Relaxed structures from a DFT study of a Si dangling bond (backed by two Ge and one Si) near the interface of HfO2/SiO2 on Si0.75Ge0.25(001) strained to Si

They can include metastable forms and reference structures, such as a clean host or a free molecule. Learned potentials proposed many of the starting structures, and made any amorphous part.

A reaction's end (Ge22H5Hf33O130Si100, charge +1), relaxed in r2SCAN:
290
Lattice="10.8885 0 0 0 10.8885 0 1.0626 -0.3853 38.1647" pbc="T T T"
O 2.801 2.743 0.045
O 8.334 8.149 0.097
Si 4.025 3.849 0.236
Si 9.497 9.275 0.223
Si 2.001 7.051 0.286
Si 4.094 9.366 0.28
Si 7.228 6.992 0.395
Si 1.663 1.698 0.505
Si 7.494 1.796 0.488
Si 9.13 3.572 0.481
Si 0.254 8.126 1.511
Ge 2.893 -0.007 1.627
Si 8.51 0.051 1.648
Si 5.669 2.769 1.61
Si 3.062 5.499 1.641
Ge 5.607 8.166 1.636
Ge 8.31 5.394 1.736
Ge 10.929 2.757 1.781
Si 4.324 1.383 2.984
Ge 1.567 4.201 3.01
Si 9.815 6.783 2.974
Si 1.514 9.491 3.007
Ge 7.025 9.602 2.984
Si 6.915 4.091 3.134
Si 4.341 6.793 3.111
Si 9.759 1.279 3.194
Si 5.63 0.027 4.402
Ge 2.934 2.73 4.383
Si 8.341 2.711 4.436
Si 0.202 5.495 4.446
Si 2.921 8.177 4.389
Ge 8.409 8.15 4.362
Si 5.653 5.465 4.521
Si 0.259 10.836 4.488
Si 1.589 1.357 5.822
Si 6.985 1.363 5.774
Si 4.265 4.102 5.801
Si 9.733 4.087 5.791
Si 1.572 6.835 5.771
Si 7.043 6.822 5.834
Si 4.288 9.536 5.785
Si 9.743 9.51 5.791
Si 2.969 0.032 7.18
Ge 8.362 -0.004 7.154
Si 0.209 2.725 7.171
Ge 5.615 2.711 7.159
Ge 2.91 5.471 7.18
Si 8.41 5.465 7.182
Ge 11.074 8.136 7.181
Si 5.661 8.185 7.179
Si 9.74 1.364 8.542
Si 4.294 1.363 8.598
Si 1.544 4.095 8.562
Ge 7.001 4.114 8.554
Si 4.319 6.813 8.56
Si 9.725 6.79 8.61
Si 7.01 9.528 8.574
Ge 1.571 9.557 8.555
Si 5.692 0.021 9.944
Si 11.039 -0.007 9.923
Si 2.949 2.784 9.913
Ge 8.359 2.693 9.962
Si 11.095 5.439 9.96
Si 5.634 5.461 9.958
Ge 2.964 8.167 9.969
Si 8.362 8.176 9.954
Si 1.554 1.387 11.145
Si 9.702 4.106 11.297
Si 1.561 6.797 11.337
Si 6.986 6.822 11.301
Si 4.374 9.556 11.299
Si 7.001 1.335 11.407
Si 4.31 4.105 11.369
Si 9.696 9.535 11.364
Ge 2.96 0.099 12.521
Ge 11.055 2.65 12.556
Si 2.976 5.525 12.713
Ge 8.334 5.467 12.707
Si 11.096 8.171 12.692
Si 8.335 -0.033 12.809
Si 5.661 2.722 12.774
Ge 5.682 8.183 12.759
Ge 1.561 4.064 13.893
Si 1.644 9.587 13.884
Si 4.287 1.322 14.09
Si 9.766 1.31 14.076
Si 9.744 6.841 14.09
Si 6.982 4.094 14.173
Si 4.233 6.904 14.194
Ge 7.031 9.516 14.36
Si 2.638 2.494 15.24
Si 10.92 5.204 15.245
Si 0.543 0.166 15.309
Si 8.71 2.96 15.332
Si 3.254 8.759 15.365
Si 5.051 10.408 15.415
Si 5.834 5.751 15.456
Si 8.25 7.825 15.635
O 1.567 1.366 15.749
O 9.818 4.092 15.807
O 7.061 6.741 15.891
H 0.804 5.813 16.347
O 3.063 3.302 16.581
O 8.172 2.183 16.665
O 11.181 10.231 16.711
H 5.293 -0.049 16.822
O 2.465 8.634 16.831
O 5.103 5.408 16.872
O 8.894 8.071 17.128
Si 1.267 9.349 17.687
O 6.471 3.551 18.039
Si 2.589 3.374 18.126
Si 7.851 2.712 18.162
O 1.063 3.965 18.234
O 10.025 5.898 18.156
Si 5.306 4.648 18.276
Si 9.78 7.487 18.366
O 11.212 8.238 18.389
O 2.681 1.892 18.741
O 9.22 3.458 18.659
O 3.821 4.213 18.798
Si 10.497 4.48 18.807
O 1.954 10.255 18.838
O 7.435 1.5 19.121
O 5.942 5.573 19.445
Si 2.057 0.75 19.678
O 8.994 7.724 19.794
O 11.444 1.273 20.039
O 6.656 10.068 20.135
Si 7.52 0.544 20.407
O 10.722 4.732 20.378
O 9.116 0.254 20.594
O 2.916 0.564 21.031
Si 6.375 5.183 20.959
Si 10.38 1.029 21.205
O 7.82 4.531 21.236
Si 9.186 7.985 21.386
Hf 5.988 8.795 21.46
O 5.273 4.149 21.588
O 6.367 6.654 21.667
O 10.352 8.953 21.744
O 7.063 1.209 21.799
O 3.242 5.751 21.819
Hf 9.706 4.46 21.979
O 10.02 2.412 22.052
O 4.138 8.226 22.052
O 9.315 6.576 22.244
O 7.842 8.563 22.21
O 2.837 3.136 22.318
Si 3.877 4.357 22.343
O 1.537 7.692 22.305
O 11.039 0.279 22.487
Si 3 7.177 22.526
O 5.385 10.269 22.728
Hf 3.132 1.03 22.936
O 11.278 4.811 23.3
Hf 0.682 9.231 23.275
O 2.573 9.952 23.446
Hf 7.566 6.627 23.484
Hf 6.565 0.844 23.684
O 4.889 1.952 23.734
O 1.578 1.812 23.891
O 3.829 4.589 24.004
O 6.454 4.999 23.977
Hf 10.422 1.539 24.101
O 8.845 4.858 24.108
O 8.394 1.978 24.16
O 3.329 7.195 24.203
O 5.865 7.605 24.2
Hf 1.833 3.825 24.323
Hf 4.427 9.183 24.272
O 11.447 7.825 24.813
Hf 10.415 6.029 24.881
O 8.714 7.447 24.939
O 10.62 10.602 24.884
O 6.204 10.141 25.046
Hf 5.022 5.917 25.136
O 3.701 0.336 25.213
Hf 7.491 3.601 25.163
O 10.983 3.071 25.41
O 1.363 5.476 25.622
O 6.565 1.666 25.7
Hf 4.526 2.198 25.865
O 2.7 3.011 26.056
O 5.574 4.008 26.093
Hf 2.138 7.314 26.158
O 3.697 8.768 26.178
O 6.683 6.27 26.479
O 3.744 6.02 26.666
O 8.59 9.766 26.673
O 9.773 5.992 26.761
Hf 6.806 -0.249 26.904
Hf 8.283 7.581 26.927
Hf 10.508 10.42 26.931
O 1.438 0.775 27.007
O 1.261 9.117 27.019
Hf 3.006 10.473 27.043
O 7.98 3.753 27.061
O 9.91 1.452 27.187
Hf 0.923 2.716 27.298
O 4.669 0.897 27.509
O 6.484 8.809 27.709
Hf 6.49 4.913 28.038
O 1.916 6.894 28.225
O 9.957 7.939 28.174
O 7.248 1.129 28.343
O 10.373 3.911 28.36
Hf 8.858 2.494 28.52
O 2.222 3.789 28.478
O 4.883 3.668 28.616
Hf 3.36 5.472 28.64
O 8.007 6.163 28.704
Hf 9.94 5.856 28.894
O 5.207 6.385 29.004
O 2.753 9.705 29.008
O 10.6 10.33 29.025
Hf 0.814 8.509 29.124
Hf 5.578 1.879 29.344
O 0.909 1.865 29.508
Hf 5.767 8.317 29.536
O 7.274 3.46 29.557
O 5.392 10.467 29.799
O 3.719 1.498 30.063
Hf 2.345 2.964 30.348
O 11.043 6.943 30.28
O 9.254 1.876 30.425
O 2.894 5.111 30.539
O 7.387 8.212 30.521
Hf 3.592 10.342 30.647
Hf 10.877 0.491 30.722
O 9.515 4.66 30.9
O 4.396 8.457 31.04
O 0.911 9.364 31.039
O 5.833 2.499 31.403
Hf 7.908 3.241 31.531
O 1.935 0.857 31.748
O 1.041 3.691 31.807
Si 10.562 4.507 32.108
Si 7.703 8.421 32.088
O 3.479 3.378 32.239
O 7.064 4.922 32.239
Hf 11.152 7.876 32.286
O 9.876 0.102 32.437
O 2.38 7.217 32.417
O 9.161 7.866 32.384
O 7.447 9.969 32.464
Hf 2.492 5.19 32.594
Si 4.814 2.605 32.67
O 7.798 1.723 32.8
O 11.217 5.818 32.777
O 6.489 7.602 32.9
O 3.211 9.836 32.851
Si 8.4 0.258 33.068
Si 2.743 0.469 33.115
O 4.242 1.133 33.089
O 4.722 5.944 33.099
Hf 4.053 7.947 33.098
O 9.757 3.587 33.223
Si 6.372 5.951 33.236
O 5.402 3.324 34.02
O 11.216 8.739 34.097
O 1.893 0.783 34.434
O 2.417 5.18 34.572
O 7.197 5.87 34.648
O 8.266 0.072 34.698
Si 9.943 3.458 34.871
O 3.415 7.6 34.969
O 11.483 2.888 35.239
O 8.772 2.521 35.436
O 9.639 4.936 35.423
O 9.277 7.501 35.426
Si 1.942 2 35.488
O 3.457 2.535 35.545
Si 5.109 2.795 35.538
Si 10.783 8.157 35.524
Si 8.492 6.091 35.61
Si 2.441 6.436 35.588
Si 7.797 1.237 35.707
O 6.18 1.562 35.675
O 11.832 6.99 35.907
O 5.419 3.778 36.799
O 10.882 9.26 36.789
H 1.258 0.33 36.921
O 1.842 1.115 36.985
O 2.854 5.85 37.057
O 7.871 5.994 37.109
O 8.127 0.757 37.207
H 5.777 9.594 37.242
H 10.713 3.62 37.335
O 4.015 7.911 37.976

A reaction's end (Ge22H5Hf33O130Si100, charge +1), relaxed in r2SCAN:
290
Lattice="10.8885 0 0 0 10.8885 0 1.0626 -0.3853 38.1647" pbc="T T T"
O 2.837 2.783 0.092
O 8.32 8.133 0.132
Si 4.046 3.88 0.212
Si 9.489 9.267 0.187
Si 1.611 1.743 0.323
Si 2.006 7.064 0.282
Si 4.07 9.4 0.267
Si 7.181 7.014 0.392
Si 7.426 1.724 0.498
Si 9.064 3.514 0.745
Ge 2.835 0.059 1.546
Si 0.258 8.15 1.493
Si 8.528 0.035 1.64
Si 5.655 2.782 1.61
Si 3.086 5.526 1.634
Ge 5.584 8.208 1.638
Ge 0.137 2.757 1.815
Ge 8.284 5.469 1.786
Si 4.292 1.378 2.951
Ge 1.595 4.251 3.028
Si 9.84 6.827 2.989
Si 1.527 9.528 2.973
Ge 7.025 9.621 2.985
Si 6.916 4.078 3.143
Si 4.344 6.819 3.114
Si 9.759 1.298 3.183
Si 5.618 0.05 4.385
Ge 2.945 2.744 4.376
Si 8.351 2.717 4.447
Si 2.919 8.209 4.376
Ge 8.41 8.176 4.368
Si 0.269 -0.036 4.473
Si 0.212 5.523 4.456
Si 5.658 5.484 4.518
Si 1.592 1.377 5.813
Si 6.976 1.374 5.77
Si 4.271 4.116 5.797
Si 9.742 4.106 5.791
Si 7.05 6.836 5.834
Si 1.577 6.87 5.772
Si 9.749 9.537 5.788
Si 4.29 9.556 5.777
Ge 8.361 0.014 7.151
Si 2.97 0.05 7.174
Si 0.214 2.74 7.17
Ge 5.619 2.728 7.16
Ge 2.915 5.493 7.172
Si 8.415 5.481 7.183
Si 5.662 8.201 7.173
Ge 11.077 8.163 7.183
Si 9.741 1.381 8.539
Si 4.296 1.379 8.595
Si 1.55 4.113 8.556
Ge 7.006 4.13 8.555
Si 4.323 6.829 8.557
Si 9.73 6.809 8.608
Si 7.013 9.542 8.57
Ge 1.576 9.579 8.556
Si 5.693 0.034 9.94
Si 11.041 0.011 9.923
Si 2.952 2.801 9.91
Ge 8.363 2.708 9.962
Si 5.637 5.477 9.957
Si 11.1 5.455 9.956
Ge 2.967 8.183 9.967
Si 8.364 8.19 9.953
Si 1.557 1.405 11.143
Si 9.706 4.122 11.296
Si 1.564 6.812 11.335
Si 6.989 6.837 11.3
Si 4.377 9.569 11.298
Si 7.003 1.348 11.405
Si 4.312 4.119 11.367
Si 9.698 9.55 11.362
Ge 2.961 0.113 12.518
Ge 11.058 2.665 12.556
Si 2.978 5.538 12.712
Ge 8.336 5.48 12.706
Si 11.098 8.184 12.69
Si 8.336 -0.02 12.808
Si 5.662 2.735 12.772
Ge 5.684 8.197 12.759
Ge 1.564 4.077 13.894
Si 1.648 9.599 13.881
Si 4.289 1.334 14.088
Si 9.768 1.322 14.073
Si 9.746 6.853 14.09
Si 6.985 4.105 14.17
Si 4.236 6.915 14.193
Ge 7.034 9.528 14.362
Si 2.639 2.505 15.241
Si 10.92 5.215 15.246
Si 0.544 0.175 15.307
Si 8.711 2.969 15.332
Si 3.255 8.77 15.363
Si 5.052 10.42 15.415
Si 5.835 5.759 15.457
Si 8.252 7.835 15.637
O 1.567 1.375 15.744
O 9.818 4.102 15.804
O 7.061 6.752 15.886
H 0.804 5.824 16.348
O 3.063 3.309 16.582
O 8.171 2.189 16.662
O 11.181 10.238 16.706
H 5.292 -0.035 16.821
O 2.463 8.64 16.825
O 5.107 5.411 16.872
O 8.894 8.075 17.13
Si 1.266 9.355 17.685
O 6.466 3.547 18.038
Si 2.587 3.378 18.128
Si 7.85 2.712 18.163
O 1.061 3.969 18.232
O 10.026 5.902 18.156
Si 5.307 4.649 18.277
Si 9.78 7.49 18.369
O 11.212 8.243 18.385
O 2.68 1.897 18.741
O 9.218 3.462 18.653
O 3.821 4.219 18.797
Si 10.495 4.483 18.809
O 1.957 10.261 18.832
O 7.438 1.496 19.118
O 5.946 5.571 19.446
Si 2.059 0.752 19.68
O 8.995 7.725 19.795
O 11.445 1.272 20.04
O 6.658 10.064 20.133
Si 7.522 0.539 20.406
O 10.72 4.731 20.379
O 9.118 0.25 20.59
O 2.92 0.561 21.028
Si 6.377 5.179 20.961
Si 10.381 1.024 21.206
O 7.822 4.523 21.235
Si 9.185 7.981 21.389
Hf 5.989 8.791 21.461
O 5.274 4.145 21.587
O 6.37 6.65 21.668
O 10.354 8.947 21.745
O 7.065 1.204 21.798
O 3.241 5.745 21.818
Hf 9.706 4.454 21.984
O 4.14 8.219 22.049
O 10.02 2.407 22.053
O 9.313 6.571 22.244
O 7.842 8.561 22.212
O 2.839 3.13 22.317
Si 3.878 4.351 22.343
O 1.539 7.686 22.303
O 11.04 0.273 22.486
Si 3.001 7.171 22.525
O 5.385 10.264 22.727
Hf 3.134 1.022 22.937
O 11.28 4.804 23.3
Hf 0.684 9.224 23.276
O 2.575 9.945 23.444
Hf 7.566 6.622 23.488
Hf 6.567 0.837 23.683
O 4.889 1.944 23.734
O 1.58 1.804 23.89
O 3.83 4.583 24.003
O 6.456 4.992 23.978
Hf 10.423 1.53 24.103
O 8.847 4.85 24.106
O 8.396 1.97 24.16
O 3.331 7.189 24.202
O 5.866 7.598 24.202
Hf 1.834 3.818 24.324
Hf 4.428 9.177 24.274
O 11.449 7.817 24.813
Hf 10.417 6.021 24.883
O 8.715 7.438 24.943
O 10.624 10.593 24.885
O 6.207 10.133 25.043
Hf 5.024 5.908 25.139
O 3.702 0.325 25.214
Hf 7.492 3.592 25.165
O 10.984 3.061 25.41
O 1.364 5.467 25.621
O 6.567 1.657 25.698
Hf 4.527 2.187 25.866
O 2.702 3 26.054
O 5.575 3.998 26.093
Hf 2.141 7.304 26.158
O 3.701 8.758 26.18
O 6.683 6.26 26.483
O 3.744 6.008 26.665
O 8.593 9.753 26.673
O 9.774 5.979 26.761
Hf 6.81 -0.261 26.902
Hf 8.283 7.57 26.933
Hf 10.511 10.407 26.933
O 1.442 0.763 27.01
O 1.266 9.106 27.02
Hf 3.01 10.462 27.05
O 7.98 3.741 27.063
O 9.911 1.438 27.185
Hf 0.924 2.703 27.299
O 4.673 0.884 27.509
O 6.484 8.804 27.714
Hf 6.491 4.901 28.043
O 1.919 6.882 28.222
O 9.96 7.926 28.174
O 7.249 1.114 28.344
O 10.373 3.896 28.36
Hf 8.859 2.478 28.521
O 2.222 3.774 28.476
O 4.883 3.657 28.62
Hf 3.36 5.457 28.641
O 8.01 6.148 28.706
Hf 9.943 5.841 28.892
O 5.203 6.377 29.005
O 2.762 9.693 29.014
O 10.605 10.316 29.025
Hf 0.821 8.496 29.122
Hf 5.576 1.859 29.346
O 0.906 1.853 29.512
Hf 5.748 8.314 29.538
O 7.277 3.447 29.555
O 5.384 10.465 29.813
O 3.71 1.488 30.058
O 11.049 6.926 30.274
O 9.253 1.859 30.427
Hf 2.342 2.954 30.35
O 2.879 5.103 30.536
O 7.362 8.182 30.525
Hf 10.881 0.474 30.727
Hf 3.58 10.34 30.668
O 9.521 4.638 30.908
O 0.923 9.348 31.035
O 4.394 8.456 31.058
O 5.843 2.467 31.396
Hf 7.908 3.222 31.528
O 1.931 0.84 31.761
O 1.046 3.67 31.822
Si 10.569 4.491 32.115
Si 7.697 8.395 32.088
O 3.498 3.371 32.221
O 7.059 4.908 32.22
Hf 11.152 7.855 32.275
O 9.873 0.074 32.433
O 2.382 7.198 32.419
O 9.161 7.845 32.363
O 7.443 9.946 32.454
Hf 2.506 5.171 32.602
Si 4.82 2.581 32.663
O 7.812 1.706 32.806
O 11.221 5.802 32.782
O 6.498 7.576 32.922
O 3.196 9.824 32.873
Si 8.398 0.232 33.063
Si 2.73 0.462 33.144
O 4.24 1.111 33.068
O 4.716 5.93 33.101
Hf 4.043 7.94 33.109
O 9.76 3.585 33.241
Si 6.366 5.921 33.233
O 5.43 3.305 34
O 11.2 8.693 34.086
O 1.894 0.785 34.459
O 2.422 5.159 34.578
O 7.193 5.797 34.647
O 8.25 0.036 34.693
Si 9.963 3.412 34.875
O 3.403 7.582 34.979
O 11.484 2.883 35.299
O 8.795 2.472 35.449
O 9.259 7.433 35.399
O 3.48 2.524 35.503
Si 5.107 2.786 35.52
O 9.627 4.865 35.508
Si 10.759 8.108 35.507
Si 1.952 1.946 35.587
Si 8.474 6.036 35.615
Si 2.431 6.417 35.588
Si 7.791 1.209 35.693
O 6.185 1.553 35.673
O 11.809 6.941 35.897
O 5.442 3.783 36.775
O 10.811 9.191 36.758
O 1.839 1.27 37.062
O 2.837 5.843 37.069
O 7.846 5.98 37.119
O 8.112 0.728 37.203
H 5.79 9.59 37.23
H 11.061 3.518 37.419
H 10.528 4.123 37.46
O 4.024 7.912 37.958

A reaction's end (Ge22H5Hf33O130Si100, charge +1), relaxed in r2SCAN:
290
Lattice="10.8885 0 0 0 10.8885 0 1.0626 -0.3853 38.1647" pbc="T T T"
O 2.852 2.742 0.056
O 8.322 8.13 0.1
Si 4.06 3.832 0.241
Si 9.493 9.262 0.204
Si 2.004 7.047 0.29
Si 4.072 9.377 0.289
Si 1.609 1.725 0.352
Si 7.212 6.988 0.414
Si 9.141 3.56 0.534
Si 7.502 1.792 0.561
Si 0.254 8.127 1.504
Ge 2.835 0.039 1.562
Si 3.076 5.494 1.634
Ge 5.593 8.178 1.641
Si 8.527 0.025 1.656
Si 5.671 2.762 1.653
Ge 0.085 2.743 1.782
Ge 8.3 5.394 1.751
Si 4.289 1.358 2.968
Ge 1.569 4.207 3.009
Si 9.815 6.788 2.974
Si 1.521 9.508 2.983
Ge 7.024 9.602 2.99
Si 4.339 6.794 3.113
Si 9.772 1.284 3.189
Si 6.919 4.092 3.158
Si 5.619 0.031 4.393
Ge 2.932 2.729 4.377
Si 8.351 2.707 4.44
Si 0.207 5.502 4.443
Si 2.916 8.188 4.377
Ge 8.408 8.15 4.365
Si 5.649 5.47 4.53
Si 0.263 10.833 4.483
Si 1.588 1.359 5.818
Si 6.98 1.363 5.767
Si 4.26 4.099 5.8
Si 9.74 4.09 5.789
Si 1.571 6.847 5.766
Si 7.043 6.824 5.838
Si 4.287 9.536 5.78
Si 9.744 9.513 5.789
Ge 8.359 -0.002 7.149
Si 2.969 0.034 7.176
Si 0.21 2.726 7.171
Ge 5.615 2.712 7.156
Ge 2.907 5.475 7.174
Si 8.413 5.465 7.18
Ge 11.073 8.141 7.181
Si 5.659 8.188 7.178
Si 9.737 1.366 8.538
Si 4.295 1.365 8.595
Si 1.544 4.099 8.559
Ge 7.002 4.115 8.551
Si 4.318 6.814 8.556
Si 9.725 6.793 8.608
Si 7.01 9.531 8.572
Ge 1.571 9.561 8.553
Si 5.691 0.023 9.942
Si 11.038 -0.004 9.92
Si 2.95 2.787 9.909
Ge 8.358 2.695 9.959
Si 11.096 5.442 9.958
Si 5.634 5.463 9.954
Ge 2.963 8.169 9.965
Si 8.362 8.178 9.951
Si 1.554 1.39 11.141
Si 9.701 4.108 11.293
Si 1.561 6.801 11.335
Si 6.986 6.825 11.297
Si 4.373 9.557 11.296
Si 7.001 1.337 11.405
Si 4.31 4.107 11.365
Si 9.696 9.538 11.361
Ge 2.959 0.101 12.517
Ge 11.055 2.653 12.552
Si 2.976 5.527 12.709
Ge 8.334 5.47 12.702
Si 11.096 8.174 12.689
Si 8.335 -0.03 12.806
Si 5.66 2.724 12.77
Ge 5.681 8.186 12.756
Ge 1.561 4.066 13.89
Si 1.644 9.59 13.883
Si 4.287 1.324 14.086
Si 9.767 1.313 14.073
Si 9.743 6.843 14.087
Si 6.983 4.097 14.167
Si 4.234 6.905 14.19
Ge 7.03 9.518 14.358
Si 2.638 2.496 15.236
Si 10.919 5.206 15.241
Si 0.543 0.17 15.307
Si 8.711 2.965 15.326
Si 3.254 8.761 15.361
Si 5.05 10.41 15.412
Si 5.836 5.752 15.451
Si 8.248 7.827 15.631
O 1.567 1.368 15.752
O 9.818 4.095 15.81
O 7.06 6.742 15.894
H 0.802 5.815 16.345
O 3.066 3.304 16.577
O 8.169 2.189 16.661
O 11.181 10.235 16.71
H 5.29 -0.047 16.82
O 2.466 8.634 16.829
O 5.106 5.404 16.869
O 8.892 8.072 17.128
Si 1.267 9.35 17.682
Si 2.591 3.375 18.12
O 6.47 3.549 18.053
Si 7.853 2.712 18.158
O 1.064 3.964 18.234
O 10.025 5.899 18.157
Si 5.306 4.648 18.273
Si 9.78 7.488 18.362
O 11.212 8.24 18.389
O 2.684 1.893 18.736
O 9.221 3.457 18.66
O 3.821 4.214 18.798
Si 10.498 4.48 18.801
O 1.954 10.253 18.837
O 7.444 1.493 19.115
O 5.938 5.577 19.446
Si 2.058 0.75 19.669
O 8.996 7.723 19.795
O 0.557 1.277 20.034
O 6.662 10.065 20.132
Si 7.526 0.541 20.4
O 10.723 4.731 20.376
O 9.12 0.249 20.597
O 2.917 0.566 21.025
Si 6.372 5.181 20.955
Si 10.385 1.028 21.199
O 7.819 4.532 21.239
Si 9.186 7.982 21.385
Hf 5.989 8.79 21.451
O 5.273 4.145 21.588
O 6.362 6.65 21.67
O 7.066 1.209 21.793
O 3.242 5.75 21.819
O 10.347 8.953 21.75
Hf 9.706 4.459 21.972
O 10.021 2.41 22.051
O 4.141 8.225 22.059
O 9.317 6.574 22.246
O 7.839 8.557 22.208
O 2.833 3.137 22.317
Si 3.877 4.355 22.34
O 1.538 7.692 22.303
O 11.051 0.281 22.48
Si 3 7.175 22.525
O 5.391 10.264 22.722
Hf 3.127 1.028 22.927
O 11.277 4.811 23.299
Hf 0.684 9.231 23.272
O 2.577 9.951 23.444
Hf 7.564 6.621 23.48
Hf 6.566 0.843 23.674
O 4.886 1.946 23.726
O 1.579 1.812 23.892
O 3.83 4.584 24.003
O 6.453 4.993 23.982
Hf 10.423 1.539 24.092
O 8.844 4.856 24.108
O 8.395 1.977 24.158
O 3.327 7.191 24.204
O 5.865 7.598 24.204
Hf 1.832 3.825 24.319
Hf 4.43 9.179 24.266
O 11.446 7.826 24.812
Hf 10.415 6.029 24.874
O 8.71 7.445 24.937
O 10.621 10.601 24.877
O 6.206 10.138 25.039
Hf 5.022 5.912 25.137
O 3.703 0.333 25.215
Hf 7.493 3.598 25.164
O 10.982 3.068 25.407
O 1.36 5.475 25.62
O 6.564 1.664 25.693
Hf 4.524 2.196 25.853
O 2.7 3.01 26.052
O 5.574 4.005 26.101
Hf 2.14 7.313 26.153
O 3.7 8.766 26.176
O 6.68 6.271 26.485
O 3.744 6.017 26.667
O 8.592 9.762 26.665
O 9.767 5.988 26.756
Hf 6.812 -0.25 26.893
Hf 8.279 7.582 26.922
Hf 10.513 10.415 26.921
O 1.441 0.773 27.004
O 1.267 9.116 27.015
Hf 3.01 10.471 27.043
O 7.979 3.752 27.064
O 9.91 1.446 27.182
Hf 0.926 2.715 27.292
O 4.67 0.902 27.507
O 6.485 8.817 27.714
Hf 6.486 4.915 28.041
O 1.918 6.895 28.221
O 9.959 7.937 28.164
O 7.246 1.124 28.338
O 10.371 3.906 28.361
Hf 8.858 2.487 28.51
O 2.221 3.793 28.47
O 4.879 3.676 28.633
Hf 3.363 5.475 28.642
O 8.006 6.165 28.714
Hf 9.94 5.855 28.878
O 5.209 6.394 29.012
O 2.755 9.707 29.012
O 10.607 10.326 29.015
Hf 0.817 8.503 29.117
Hf 5.571 1.867 29.334
O 0.913 1.867 29.503
Hf 5.767 8.333 29.546
O 7.27 3.454 29.551
O 5.385 10.475 29.81
O 3.711 1.495 30.057
Hf 2.352 2.969 30.339
O 11.04 6.931 30.27
O 9.249 1.864 30.42
O 2.879 5.111 30.535
O 7.382 8.274 30.545
Hf 10.892 0.487 30.705
Hf 3.579 10.345 30.663
O 9.51 4.63 30.921
O 0.915 9.354 31.03
O 4.396 8.464 31.051
O 5.849 2.456 31.402
Hf 7.897 3.231 31.509
O 1.932 0.844 31.754
O 1.052 3.671 31.814
Si 10.577 4.49 32.106
Si 7.709 8.424 32.116
O 3.511 3.379 32.216
O 7.059 4.907 32.235
Hf 11.158 7.862 32.278
O 9.899 0.096 32.423
O 2.379 7.2 32.41
O 9.165 7.848 32.376
Hf 2.513 5.174 32.602
O 7.469 9.96 32.57
Si 4.822 2.576 32.665
O 7.833 1.736 32.828
O 11.216 5.802 32.78
O 6.495 7.588 32.91
O 3.191 9.824 32.863
Si 8.445 0.274 33.07
Si 2.722 0.46 33.14
O 4.233 1.11 33.068
O 4.718 5.934 33.101
Hf 4.035 7.947 33.108
Si 6.366 5.937 33.232
O 9.791 3.572 33.26
O 5.432 3.28 34.016
O 11.208 8.725 34.078
O 1.89 0.769 34.459
O 2.404 5.16 34.573
O 7.197 5.834 34.646
O 8.41 0.159 34.726
Si 10.056 3.517 34.869
O 3.397 7.579 34.965
O 11.467 2.833 35.272
O 9.254 7.506 35.383
O 3.455 2.529 35.496
O 8.627 2.673 35.521
Si 5.074 2.756 35.528
O 9.623 4.933 35.465
Si 10.774 8.151 35.511
O 6.132 1.472 35.639
Si 1.947 1.904 35.613
Si 8.473 6.121 35.614
Si 2.422 6.418 35.59
Si 7.711 1.147 35.753
O 11.799 6.953 35.867
H 8.252 3.343 36.123
O 5.505 3.708 36.781
O 10.831 9.211 36.77
O 1.857 1.214 37.064
O 2.833 5.845 37.058
O 7.866 5.979 37.109
O 8.105 0.8 37.243
H 5.788 9.572 37.247
H 10.643 3.575 37.346
O 4.029 7.892 37.962
